Relaxed structures: Fm-3m SrF2(110) on P4/nmm BiOBr(001)

2 cells of SrF2(110) on 3 of BiOBr(001), with [1-10] along [100]; the film is strained by +2.0% and −3.9% in the plane and +1.1% along its normal. The learned potential PET-MAD placed the film on the substrate, for up to three pairs of terminations. DFT then relaxed up to 6 Å on each side of the interface, with the rest of the substrate held and the rest of the film rigid, and the same atoms of each slab alone.

The interface (18 Bi, 18 Br, 36 F, 18 O and 18 Sr atoms), relaxed in r2SCAN+rVV10:
108
Lattice="3.9257 0 0 0 11.7771 0 0 0 56" pbc="T T F"
Br 1.959 0.004 7.363
Br 1.959 3.93 7.363
Br 1.959 7.856 7.363
Bi 3.92 1.962 8.956
Bi 3.92 5.888 8.956
Bi 3.92 9.814 8.956
O 3.923 0.003 10.198
O 1.96 1.964 10.198
O 3.923 3.929 10.198
O 1.96 5.89 10.198
O 3.923 7.854 10.198
O 1.96 9.815 10.198
Bi 1.96 0.003 11.444
Bi 1.96 3.929 11.444
Bi 1.96 7.854 11.444
Br 0 1.963 12.984
Br 0 5.889 12.984
Br 0 9.814 12.984
Br 1.963 0 15.537
Br 1.963 3.926 15.537
Br 1.963 7.851 15.537
Bi 0 1.963 17.085
Bi 0 5.889 17.085
Bi 0 9.814 17.085
O 0 0 18.334
O 1.963 1.963 18.334
O 0 3.926 18.334
O 1.963 5.889 18.334
O 0 7.851 18.334
O 1.963 9.814 18.334
Bi 1.963 0 19.582
Bi 1.963 3.926 19.582
Bi 1.963 7.851 19.582
Br 0 1.963 21.13
Br 0 5.889 21.13
Br 0 9.814 21.13
Br 1.963 0 23.683
Br 1.963 3.926 23.683
Br 1.963 7.851 23.683
Bi 0.002 1.956 25.233
Bi 0.003 5.896 25.233
Bi 0.003 9.815 25.22
O 1.965 1.961 26.473
O 0.003 3.926 26.476
O 1.965 5.89 26.473
O 0.003 7.861 26.473
O 1.965 9.815 26.465
O 0.003 11.768 26.473
Bi 1.965 3.925 27.699
Bi 1.964 7.877 27.72
Bi 1.964 11.752 27.72
Br 0.005 1.961 29.242
Br 0.005 5.891 29.239
Br 0.006 9.815 29.309
F 2.009 8.263 32.106
F 2.008 11.33 32.106
F 2.008 2.385 32.181
F 2.008 5.429 32.18
Sr 0.046 0.971 32.316
Sr 0.046 6.844 32.318
Sr 2.009 3.907 34.148
Sr 2.01 9.796 34.108
F 0.047 8.308 34.229
F 0.047 11.284 34.228
F 0.046 2.41 34.252
F 0.046 5.404 34.253
F 2.01 8.361 36.246
F 2.01 11.23 36.246
Sr 0.047 0.959 36.288
F 2.01 2.463 36.264
F 2.01 5.352 36.265
Sr 0.047 6.856 36.289
F 0.046 2.405 38.319
Sr 2.01 3.907 38.319
F 0.047 5.41 38.319
F 0.046 8.293 38.319
Sr 2.01 9.796 38.319
F 0.047 11.298 38.319
Sr 0.047 0.963 40.382
F 2.01 2.465 40.382
F 2.009 5.349 40.382
Sr 0.047 6.852 40.382
F 2.01 8.354 40.382
F 2.009 11.238 40.382
F 0.046 2.405 42.445
Sr 2.01 3.907 42.445
F 0.047 5.41 42.445
F 0.046 8.293 42.445
Sr 2.01 9.796 42.445
F 0.047 11.298 42.445
Sr 0.046 0.963 44.484
F 2.01 2.467 44.518
F 2.009 5.346 44.518
Sr 0.046 6.851 44.484
F 2.01 8.355 44.518
F 2.009 11.234 44.518
F 0.047 2.409 46.541
F 0.047 5.405 46.541
F 0.047 8.298 46.541
F 0.047 11.294 46.541
Sr 2.009 3.907 46.639
Sr 2.009 9.796 46.639
Sr 0.048 0.962 48.469
Sr 0.048 6.85 48.469
F 2.012 2.365 48.621
F 2.012 5.447 48.627
F 2.012 8.254 48.621
F 2.012 11.336 48.627

The strained slab of Fm-3m SrF2(110) alone (36 F and 18 Sr atoms), relaxed in r2SCAN+rVV10:
54
Lattice="3.9257 0 0 0 11.7771 0 0 0 30.24" pbc="T T F"
F 2.02 2.365 6.881
F 2.02 5.447 6.875
F 2.02 8.254 6.881
F 2.02 11.336 6.875
Sr 0.057 0.962 7.033
Sr 0.057 6.851 7.033
Sr 2.018 3.908 8.862
Sr 2.018 9.796 8.862
F 0.056 2.409 8.961
F 0.056 5.405 8.961
F 0.056 8.298 8.961
F 0.056 11.294 8.961
Sr 0.055 0.962 11.017
F 2.018 2.467 10.985
F 2.018 5.345 10.984
Sr 0.055 6.851 11.017
F 2.018 8.355 10.985
F 2.018 11.234 10.984
F 0.055 2.404 13.057
Sr 2.019 3.907 13.057
F 0.056 5.409 13.057
F 0.055 8.293 13.057
Sr 2.019 9.795 13.057
F 0.056 11.297 13.057
Sr 0.056 0.962 15.12
F 2.018 2.465 15.12
F 2.018 5.348 15.12
Sr 0.056 6.851 15.12
F 2.018 8.353 15.12
F 2.018 11.237 15.12
F 0.055 2.404 17.183
Sr 2.019 3.907 17.183
F 0.056 5.409 17.183
F 0.055 8.293 17.183
Sr 2.019 9.795 17.183
F 0.056 11.297 17.183
Sr 0.055 0.962 19.221
Sr 0.055 6.85 19.221
F 2.018 2.466 19.256
F 2.018 5.345 19.256
F 2.018 8.355 19.256
F 2.018 11.233 19.256
F 0.056 2.409 21.279
F 0.056 5.404 21.279
F 0.056 8.297 21.279
F 0.056 11.293 21.279
Sr 2.018 3.907 21.377
Sr 2.018 9.795 21.377
Sr 0.057 0.961 23.207
Sr 0.057 6.85 23.207
F 2.021 2.364 23.358
F 2.021 5.446 23.365
F 2.021 8.253 23.358
F 2.021 11.335 23.365
